Relaxed structures from a DFT study of the Σ33 (441)[1-10] symmetric tilt grain boundary in fcc Ag

They can include metastable forms and reference structures, such as a clean host or a free molecule. Learned potentials proposed many of the starting structures, and made any amorphous part.

One form of the boundary (Ag78), relaxed in r2SCAN:
78
Lattice="2.9027 0 0 0 16.6748 0 0 0 28.3686" pbc="T T T"
Ag 2.177 9.545 0.134
Ag 0.726 15.766 0.416
Ag 2.177 5.529 0.56
Ag 2.177 1.512 1.252
Ag 0.726 11.776 1.337
Ag 0.726 7.726 1.783
Ag 0.726 3.766 2.304
Ag 2.177 14.062 2.522
Ag 2.177 9.88 3.054
Ag 0.726 16.511 3.078
Ag 2.177 5.959 3.484
Ag 2.177 2.007 4.084
Ag 0.726 12.078 4.183
Ag 0.726 8.044 4.773
Ag 0.726 4.187 5.165
Ag 0.726 14.847 5.182
Ag 2.177 10.094 6.061
Ag 0.726 1.617 6.471
Ag 2.177 6.285 6.526
Ag 2.177 12.835 6.515
Ag 2.177 16.042 7.385
Ag 0.726 4.181 7.914
Ag 0.726 8.303 7.982
Ag 0.726 11.168 8.39
Ag 0.726 13.926 8.622
Ag 2.177 1.94 8.941
Ag 2.177 6.117 9.452
Ag 0.726 16.386 9.965
Ag 2.177 9.581 10.183
Ag 0.726 3.786 10.709
Ag 2.177 14.022 10.993
Ag 0.726 7.509 11.436
Ag 0.726 11.604 11.722
Ag 2.177 1.506 11.791
Ag 2.177 5.362 12.577
Ag 0.726 15.829 12.742
Ag 2.177 9.379 13.057
Ag 0.726 3.18 13.698
Ag 2.177 13.373 13.657
Ag 0.726 7.13 14.318
Ag 2.177 0.908 14.6
Ag 0.726 11.145 14.744
Ag 0.726 15.162 15.436
Ag 2.177 4.898 15.521
Ag 2.177 8.949 15.968
Ag 2.177 12.909 16.488
Ag 0.726 2.613 16.707
Ag 0.726 6.795 17.239
Ag 2.177 0.164 17.263
Ag 0.726 10.716 17.668
Ag 0.726 14.668 18.268
Ag 2.177 4.597 18.367
Ag 2.177 8.631 18.958
Ag 2.177 12.488 19.349
Ag 2.177 1.828 19.366
Ag 0.726 6.581 20.245
Ag 0.726 3.84 20.7
Ag 0.726 10.39 20.71
Ag 2.177 15.058 20.655
Ag 0.726 0.633 21.569
Ag 2.177 12.494 22.098
Ag 2.177 8.372 22.167
Ag 2.177 5.507 22.574
Ag 2.177 2.749 22.807
Ag 0.726 14.735 23.126
Ag 0.726 10.558 23.636
Ag 2.177 0.288 24.149
Ag 0.726 7.094 24.368
Ag 2.177 12.889 24.893
Ag 0.726 2.653 25.177
Ag 2.177 9.165 25.62
Ag 2.177 5.071 25.907
Ag 0.726 15.169 25.976
Ag 0.726 11.313 26.762
Ag 2.177 0.846 26.926
Ag 0.726 7.296 27.241
Ag 0.726 3.302 27.842
Ag 2.177 13.495 27.882

One form of the boundary (Ag82), relaxed in r2SCAN:
82
Lattice="2.9027 0 0 0 16.6748 0 0 0 29.7774" pbc="T T T"
Ag 2.177 0.429 0.051
Ag 0.726 10.667 0.188
Ag 2.177 13.055 0.898
Ag 0.726 6.66 0.957
Ag 0.726 2.551 1.336
Ag 0.726 15.365 1.767
Ag 2.177 9.004 2.23
Ag 2.177 4.717 2.557
Ag 0.726 11.497 2.909
Ag 2.177 0.739 3.032
Ag 2.177 13.842 3.626
Ag 0.726 6.965 3.802
Ag 0.726 2.757 4.312
Ag 0.726 9.637 4.907
Ag 0.726 15.933 4.981
Ag 2.177 4.897 5.349
Ag 0.726 13.234 5.911
Ag 2.177 7.596 6.279
Ag 2.177 1.3 6.354
Ag 2.177 11.095 6.948
Ag 2.177 15.303 7.458
Ag 0.726 5.505 7.634
Ag 0.726 9.076 8.228
Ag 2.177 3.159 8.351
Ag 0.726 13.055 8.703
Ag 0.726 0.666 9.03
Ag 2.177 7.027 9.494
Ag 2.177 10.889 9.925
Ag 2.177 14.997 10.304
Ag 0.726 4.717 10.362
Ag 2.177 2.33 11.073
Ag 0.726 8.767 11.209
Ag 0.726 12.716 11.58
Ag 0.726 0.056 12.057
Ag 2.177 6.501 12.276
Ag 2.177 10.53 12.902
Ag 0.726 4.169 13.075
Ag 2.177 14.482 13.247
Ag 2.177 1.837 13.873
Ag 0.726 8.282 14.092
Ag 0.726 12.297 14.569
Ag 0.726 16.245 14.94
Ag 2.177 6.008 15.077
Ag 0.726 3.62 15.787
Ag 2.177 10.015 15.845
Ag 2.177 14.123 16.224
Ag 2.177 1.31 16.655
Ag 0.726 7.671 17.119
Ag 0.726 11.957 17.446
Ag 2.177 5.178 17.798
Ag 0.726 15.936 17.921
Ag 0.726 2.832 18.515
Ag 2.177 9.709 18.691
Ag 2.177 13.917 19.201
Ag 2.177 7.038 19.796
Ag 2.177 0.742 19.87
Ag 0.726 11.778 20.238
Ag 2.177 3.44 20.8
Ag 0.726 9.079 21.168
Ag 0.726 15.375 21.242
Ag 0.726 5.58 21.837
Ag 0.726 1.372 22.347
Ag 2.177 11.17 22.523
Ag 2.177 7.599 23.117
Ag 0.726 13.515 23.24
Ag 2.177 3.62 23.592
Ag 2.177 16.008 23.919
Ag 0.726 9.648 24.382
Ag 0.726 5.786 24.813
Ag 0.726 1.678 25.192
Ag 2.177 11.957 25.251
Ag 0.726 14.345 25.961
Ag 2.177 7.908 26.098
Ag 2.177 3.959 26.468
Ag 2.177 16.619 26.945
Ag 0.726 10.174 27.165
Ag 0.726 6.145 27.791
Ag 2.177 12.506 27.963
Ag 0.726 2.193 28.136
Ag 0.726 14.838 28.762
Ag 2.177 8.393 28.981
Ag 2.177 4.378 29.458

One form of the boundary (Ag80), relaxed in r2SCAN:
80
Lattice="2.9027 0 0 0 16.6748 0 0 0 28.6859" pbc="T T T"
Ag 0 10.491 0.211
Ag 0 6.427 0.306
Ag 0 14.481 0.294
Ag 0 2.365 0.506
Ag 1.451 8.509 1.696
Ag 1.451 12.427 1.699
Ag 0 0.019 1.907
Ag 1.451 4.479 1.872
Ag 1.451 2.065 3.216
Ag 0 6.548 3.183
Ag 0 10.461 3.199
Ag 0 14.3 3.232
Ag 0 4.114 4.508
Ag 1.451 16.348 4.579
Ag 1.451 8.465 4.674
Ag 1.451 12.393 4.734
Ag 0 1.768 5.952
Ag 0 6.361 6.057
Ag 0 10.414 6.174
Ag 0 14.45 6.165
Ag 1.451 4.033 7.208
Ag 1.451 16.526 7.548
Ag 1.451 8.324 7.551
Ag 1.451 12.458 7.633
Ag 0 6.097 8.836
Ag 0 1.978 8.855
Ag 0 10.382 9.015
Ag 0 14.531 9.069
Ag 1.451 4.023 10.235
Ag 1.451 8.229 10.332
Ag 1.451 12.473 10.485
Ag 1.451 16.599 10.47
Ag 0 6.14 11.675
Ag 0 1.971 11.806
Ag 0 10.327 11.814
Ag 0 14.564 11.977
Ag 1.451 4.128 13.11
Ag 1.451 8.22 13.156
Ag 1.451 12.373 13.305
Ag 1.451 16.589 13.535
Ag 0 2.194 14.637
Ag 0 6.183 14.554
Ag 0 10.247 14.649
Ag 0 14.31 14.849
Ag 1.451 4.248 16.042
Ag 1.451 8.166 16.039
Ag 1.451 12.196 16.215
Ag 0 16.655 16.25
Ag 0 6.213 17.542
Ag 0 10.127 17.525
Ag 0 2.374 17.575
Ag 1.451 14.61 17.559
Ag 1.451 0.327 18.922
Ag 0 12.561 18.851
Ag 1.451 8.21 19.017
Ag 1.451 4.282 19.077
Ag 0 14.907 20.295
Ag 0 10.314 20.4
Ag 0 2.225 20.508
Ag 0 6.261 20.517
Ag 1.451 12.642 21.551
Ag 1.451 0.149 21.891
Ag 1.451 8.35 21.894
Ag 1.451 4.217 21.976
Ag 0 10.578 23.179
Ag 0 14.697 23.198
Ag 0 2.144 23.412
Ag 0 6.292 23.358
Ag 1.451 12.651 24.578
Ag 1.451 8.445 24.675
Ag 1.451 0.075 24.813
Ag 1.451 4.201 24.828
Ag 0 10.535 26.018
Ag 0 14.704 26.149
Ag 0 6.348 26.157
Ag 0 2.111 26.32
Ag 1.451 8.455 27.499
Ag 1.451 12.546 27.453
Ag 1.451 4.302 27.648
Ag 1.451 0.086 27.878

One form of the boundary (Ag78), relaxed in r2SCAN:
78
Lattice="2.9027 0 0 0 16.6748 0 0 0 28.3687" pbc="T T T"
Ag 2.177 11.145 0.028
Ag 0.726 0.908 0.173
Ag 2.177 7.13 0.455
Ag 2.177 3.18 1.075
Ag 0.726 13.373 1.115
Ag 0.726 9.379 1.716
Ag 2.177 15.829 2.031
Ag 0.726 5.362 2.196
Ag 0.726 1.505 2.981
Ag 2.177 11.604 3.05
Ag 2.177 7.51 3.337
Ag 0.726 14.022 3.78
Ag 2.177 3.786 4.064
Ag 0.726 9.582 4.589
Ag 2.177 16.386 4.808
Ag 0.726 6.117 5.321
Ag 0.726 1.94 5.831
Ag 2.177 13.926 6.151
Ag 2.177 11.168 6.384
Ag 2.177 8.303 6.79
Ag 2.177 4.181 6.859
Ag 0.726 16.042 7.388
Ag 0.726 6.285 8.247
Ag 2.177 1.617 8.302
Ag 0.726 12.835 8.258
Ag 0.726 10.094 8.712
Ag 2.177 4.187 9.608
Ag 2.177 14.847 9.591
Ag 2.177 8.044 10
Ag 2.177 12.078 10.59
Ag 0.726 2.007 10.689
Ag 0.726 5.959 11.289
Ag 0.726 9.88 11.719
Ag 2.177 16.511 11.694
Ag 0.726 14.062 12.251
Ag 2.177 3.766 12.469
Ag 2.177 7.726 12.989
Ag 2.177 11.776 13.436
Ag 0.726 1.512 13.521
Ag 0.726 5.529 14.213
Ag 2.177 15.766 14.357
Ag 0.726 9.545 14.639
Ag 2.177 3.302 15.3
Ag 0.726 13.494 15.259
Ag 2.177 7.296 15.9
Ag 0.726 0.846 16.215
Ag 2.177 11.313 16.38
Ag 0.726 5.071 17.234
Ag 2.177 15.169 17.166
Ag 0.726 9.165 17.522
Ag 2.177 2.653 17.965
Ag 0.726 12.889 18.249
Ag 2.177 7.093 18.774
Ag 0.726 0.289 18.992
Ag 2.177 10.558 19.505
Ag 2.177 14.735 20.016
Ag 0.726 2.749 20.335
Ag 0.726 5.507 20.568
Ag 0.726 8.372 20.974
Ag 0.726 12.494 21.043
Ag 2.177 0.633 21.573
Ag 2.177 3.84 22.442
Ag 2.177 10.39 22.432
Ag 0.726 15.058 22.486
Ag 2.177 6.581 22.897
Ag 0.726 1.828 23.776
Ag 0.726 12.488 23.792
Ag 0.726 8.631 24.184
Ag 0.726 4.597 24.774
Ag 2.177 14.668 24.873
Ag 2.177 10.716 25.473
Ag 0.726 0.164 25.879
Ag 2.177 6.795 25.903
Ag 2.177 2.612 26.435
Ag 0.726 12.909 26.653
Ag 0.726 8.949 27.174
Ag 0.726 4.898 27.621
Ag 2.177 15.162 27.706

The cleaved cell (Ag82), relaxed in r2SCAN:
82
Lattice="2.9027 0 0 0 16.6748 0 0 0 42.7774" pbc="T T F"
Ag 0.692 13.703 6.945
Ag 2.144 7.434 7.323
Ag 0.692 1.15 7.624
Ag 2.144 11.445 7.893
Ag 0.692 5.188 8.266
Ag 2.144 15.548 8.539
Ag 0.692 9.24 8.949
Ag 2.144 2.954 9.266
Ag 0.692 13.233 9.696
Ag 2.144 6.972 10.103
Ag 0.692 0.626 10.378
Ag 2.144 10.948 10.765
Ag 0.692 4.691 11.118
Ag 2.144 14.996 11.42
Ag 0.692 8.717 11.876
Ag 2.144 2.414 12.132
Ag 0.692 12.7 12.525
Ag 2.144 6.474 12.952
Ag 0.692 0.095 13.17
Ag 2.144 10.449 13.665
Ag 0.692 4.213 13.949
Ag 2.144 14.468 14.256
Ag 0.692 8.225 14.789
Ag 2.144 1.895 14.908
Ag 0.692 12.202 15.398
Ag 2.144 6.004 15.826
Ag 0.692 16.269 15.962
Ag 2.144 9.918 16.607
Ag 0.692 3.656 16.707
Ag 2.144 14.045 17.108
Ag 2.144 1.354 17.692
Ag 0.692 7.664 17.861
Ag 0.692 11.835 18.226
Ag 2.144 5.281 18.614
Ag 0.692 15.874 18.828
Ag 0.692 2.991 19.461
Ag 2.144 9.59 19.493
Ag 2.144 13.816 20.026
Ag 2.144 0.762 20.71
Ag 2.144 7.006 20.738
Ag 0.692 11.654 20.978
Ag 2.144 3.317 21.8
Ag 0.692 15.343 22.039
Ag 0.692 9.099 22.067
Ag 0.692 5.478 22.751
Ag 0.692 1.252 23.285
Ag 2.144 11.328 23.317
Ag 2.144 7.537 23.949
Ag 0.692 13.619 24.163
Ag 2.144 3.498 24.552
Ag 2.144 16.001 24.916
Ag 0.692 9.692 25.085
Ag 0.692 5.708 25.669
Ag 2.144 11.994 26.071
Ag 0.692 1.581 26.17
Ag 2.144 7.932 26.815
Ag 0.692 14.341 26.952
Ag 2.144 3.865 27.379
Ag 0.692 10.232 27.87
Ag 2.144 16.563 27.989
Ag 0.692 6.131 28.522
Ag 2.144 12.551 28.828
Ag 0.692 2.111 29.112
Ag 2.144 8.432 29.607
Ag 0.692 14.812 29.826
Ag 2.144 4.363 30.252
Ag 0.692 10.752 30.645
Ag 2.144 0.38 30.902
Ag 0.692 6.659 31.357
Ag 2.144 13.028 31.659
Ag 0.692 2.611 32.013
Ag 2.144 8.963 32.399
Ag 0.692 15.309 32.674
Ag 2.144 4.896 33.081
Ag 0.692 11.291 33.511
Ag 2.144 0.903 33.828
Ag 0.692 7.21 34.238
Ag 2.144 13.525 34.511
Ag 0.692 3.108 34.884
Ag 2.144 9.487 35.154
Ag 0.692 15.771 35.455
Ag 2.144 5.366 35.833

The cleaved cell (Ag82), relaxed in r2SCAN:
82
Lattice="2.9027 0 0 0 16.6748 0 0 0 42.7774" pbc="T T F"
Ag 2.161 5.522 6.597
Ag 0.71 3.249 7.426
Ag 0.71 13.416 7.657
Ag 2.161 7.932 7.971
Ag 2.161 1.003 8.267
Ag 2.161 11.167 8.563
Ag 0.71 5.601 9.051
Ag 2.161 15.197 9.306
Ag 2.161 3.17 10.001
Ag 0.71 9.229 9.959
Ag 0.71 12.986 10.451
Ag 0.71 0.597 10.847
Ag 2.161 7.038 11.027
Ag 2.161 10.896 11.711
Ag 0.71 4.75 11.897
Ag 2.161 14.934 12.109
Ag 2.161 2.367 12.739
Ag 0.71 8.709 12.85
Ag 0.71 12.704 13.348
Ag 0.71 0.082 13.78
Ag 2.161 6.458 13.854
Ag 2.161 10.472 14.582
Ag 0.71 4.155 14.668
Ag 2.161 14.505 14.979
Ag 2.161 1.857 15.557
Ag 0.71 8.226 15.71
Ag 0.71 12.268 16.231
Ag 0.71 16.28 16.65
Ag 2.161 5.97 16.664
Ag 0.71 3.622 17.424
Ag 2.161 9.965 17.479
Ag 2.161 14.105 17.883
Ag 2.161 1.345 18.365
Ag 0.71 7.653 18.722
Ag 0.71 11.914 19.052
Ag 2.161 5.217 19.415
Ag 0.71 15.925 19.562
Ag 0.71 2.903 20.189
Ag 2.161 9.657 20.32
Ag 2.161 13.893 20.826
Ag 2.161 0.734 21.504
Ag 2.161 7.029 21.483
Ag 0.71 11.735 21.811
Ag 2.161 3.345 22.512
Ag 0.71 9.113 22.843
Ag 0.71 15.349 22.869
Ag 0.71 5.498 23.497
Ag 0.71 1.287 24.04
Ag 2.161 11.29 24.126
Ag 2.161 7.544 24.72
Ag 0.71 13.585 24.95
Ag 2.161 3.518 25.274
Ag 2.161 15.997 25.656
Ag 0.71 9.671 25.898
Ag 0.71 5.71 26.437
Ag 0.71 1.592 26.916
Ag 2.161 11.978 26.877
Ag 2.161 7.911 27.616
Ag 0.71 14.338 27.723
Ag 2.161 3.858 28.124
Ag 0.71 10.211 28.671
Ag 2.161 16.568 28.736
Ag 0.71 6.095 29.308
Ag 2.161 12.555 29.618
Ag 0.71 2.109 29.856
Ag 2.161 8.396 30.406
Ag 0.71 14.839 30.598
Ag 2.161 4.32 31.034
Ag 0.71 10.743 31.433
Ag 2.161 0.429 31.668
Ag 0.71 6.597 32.144
Ag 2.161 13.031 32.428
Ag 0.71 2.656 32.864
Ag 2.161 8.942 33.164
Ag 0.71 15.321 33.42
Ag 2.161 4.867 33.949
Ag 0.71 11.272 34.288
Ag 2.161 0.926 34.561
Ag 0.71 7.129 34.961
Ag 2.161 13.52 35.257
Ag 2.161 9.417 35.894
Ag 0.71 15.777 36.18
